Relaxed structures from a DFT study of CO2 adsorbed on Si0.5Ge0.5(100)-(2×1), with one Cl on each dimer atom

They can include metastable forms and reference structures, such as a clean host or a free molecule. Learned potentials proposed many of the starting structures, and made any amorphous part.

A slab (CCl8Ge28H16O2Si28), relaxed in r2SCAN+rVV10 with the first 32 atoms held:
83
Lattice="11.0667 0 0 0 11.0667 0 0 0 28" pbc="T T F"
H 3.596 0.844 5.008
H 9.13 0.837 5.006
H 4.705 1.918 5.013
H 10.255 1.961 5.027
H 0.814 3.579 5.035
H 6.37 3.603 5.013
H 1.926 4.693 5.019
H 7.489 4.716 5.039
H 9.122 6.337 5.039
H 3.593 6.367 5
H 4.722 7.495 5.027
H 10.248 7.492 5.04
H 0.82 9.111 5.042
H 6.348 9.117 5.04
H 1.931 10.231 5.012
H 7.464 10.232 5.009
Ge 2.767 0 5.954
Ge 8.3 0 5.954
Si 0 2.767 5.954
Ge 5.533 2.767 5.954
Ge 2.767 5.533 5.954
Si 8.3 5.533 5.954
Si 0 8.3 5.954
Si 5.533 8.3 5.954
Si 1.383 1.383 7.337
Ge 6.917 1.383 7.337
Si 4.15 4.15 7.337
Ge 9.683 4.15 7.337
Si 1.383 6.917 7.337
Si 6.917 6.917 7.337
Ge 4.15 9.683 7.337
Ge 9.683 9.683 7.337
Si 2.725 2.805 8.667
Si 0.047 5.514 8.697
Ge 5.537 5.533 8.717
Ge 2.753 8.28 8.735
Si 8.259 8.301 8.682
Si 5.546 11.047 8.709
Ge 0.001 0.043 8.756
Ge 8.331 2.743 8.779
Ge 4.114 1.383 9.985
Ge 9.66 6.897 9.987
Si 1.366 4.126 10.12
Si 6.937 4.164 10.061
Si 1.4 9.701 10.058
Si 9.714 1.4 10.215
Ge 4.163 6.922 10.208
Ge 6.904 9.664 10.156
Ge 5.537 2.775 11.366
Si 8.28 5.541 11.375
Ge 11.055 8.321 11.364
Si 2.769 11.056 11.373
Si 0.034 2.766 11.564
Ge 2.729 5.491 11.59
Si 5.537 8.306 11.63
Ge 8.337 11.06 11.611
Si 1.434 1.296 12.821
Si 6.969 6.846 12.849
Si 4.102 9.767 12.845
Ge 6.83 1.412 12.922
Ge 4.218 4.098 12.933
Ge 9.653 4.228 12.861
Ge 1.294 6.962 12.918
Si 9.772 9.627 12.892
Si 5.012 0.444 14.126
Ge 3.268 2.181 14.111
Ge 7.759 3.321 14.127
Si 6.038 5.093 14.124
Si 10.548 6.035 14.148
Ge 8.813 7.781 14.089
Ge 2.247 8.878 14.091
Si 0.48 10.607 14.074
Cl 11.058 0.081 15.989
Cl 5.56 5.624 16.042
Cl 5.507 11.003 16.042
Cl 2.716 2.685 16.139
Cl 11.01 5.536 16.076
Cl 8.26 8.337 16.105
Cl 2.755 8.398 16.137
Cl 8.288 2.838 16.172
O 7.691 10.753 18.472
C 8.631 0.353 18.611
O 9.571 1.018 18.756

A slab (CCl8Ge28H16O2Si28), relaxed in r2SCAN+rVV10 with the first 32 atoms held:
83
Lattice="11.0667 0 0 0 11.0667 0 0 0 28" pbc="T T F"
H 3.596 0.844 5.008
H 9.13 0.837 5.006
H 4.705 1.918 5.013
H 10.255 1.961 5.027
H 0.814 3.579 5.035
H 6.37 3.603 5.013
H 1.926 4.693 5.019
H 7.489 4.716 5.039
H 9.122 6.337 5.039
H 3.593 6.367 5
H 4.722 7.495 5.027
H 10.248 7.492 5.04
H 0.82 9.111 5.042
H 6.348 9.117 5.04
H 1.931 10.231 5.012
H 7.464 10.232 5.009
Ge 2.767 0 5.954
Ge 8.3 0 5.954
Si 0 2.767 5.954
Ge 5.533 2.767 5.954
Ge 2.767 5.533 5.954
Si 8.3 5.533 5.954
Si 0 8.3 5.954
Si 5.533 8.3 5.954
Si 1.383 1.383 7.337
Ge 6.917 1.383 7.337
Si 4.15 4.15 7.337
Ge 9.683 4.15 7.337
Si 1.383 6.917 7.337
Si 6.917 6.917 7.337
Ge 4.15 9.683 7.337
Ge 9.683 9.683 7.337
Si 2.725 2.804 8.668
Si 0.047 5.514 8.697
Ge 5.537 5.533 8.717
Ge 2.753 8.28 8.735
Si 8.258 8.301 8.682
Si 5.546 11.048 8.71
Ge 0.001 0.044 8.756
Ge 8.331 2.743 8.78
Ge 4.114 1.383 9.986
Ge 9.659 6.897 9.986
Si 1.366 4.126 10.12
Si 6.937 4.164 10.061
Si 1.4 9.702 10.058
Si 9.714 1.4 10.215
Ge 4.164 6.923 10.209
Ge 6.904 9.665 10.156
Ge 5.537 2.774 11.368
Si 8.28 5.541 11.374
Ge 11.054 8.322 11.363
Si 2.77 11.056 11.375
Si 0.034 2.766 11.564
Ge 2.729 5.492 11.589
Si 5.537 8.307 11.63
Ge 8.337 11.061 11.613
Si 1.433 1.296 12.822
Si 6.969 6.846 12.849
Si 4.104 9.769 12.847
Ge 6.833 1.416 12.927
Ge 4.219 4.098 12.934
Ge 9.655 4.23 12.859
Ge 1.295 6.965 12.915
Si 9.772 9.627 12.892
Si 5.014 0.447 14.129
Ge 3.266 2.183 14.111
Ge 7.764 3.326 14.131
Si 6.039 5.093 14.125
Si 10.551 6.037 14.144
Ge 8.814 7.78 14.088
Ge 2.247 8.88 14.091
Si 0.48 10.607 14.076
Cl 11.044 0.069 15.989
Cl 5.555 5.621 16.042
Cl 2.703 2.699 16.136
Cl 11.023 5.538 16.069
Cl 8.262 8.317 16.109
Cl 2.753 8.395 16.137
Cl 5.497 11.005 16.05
Cl 8.29 2.835 16.172
O 10.406 1.796 18.664
C 11.065 2.752 18.664
O 0.658 3.707 18.672
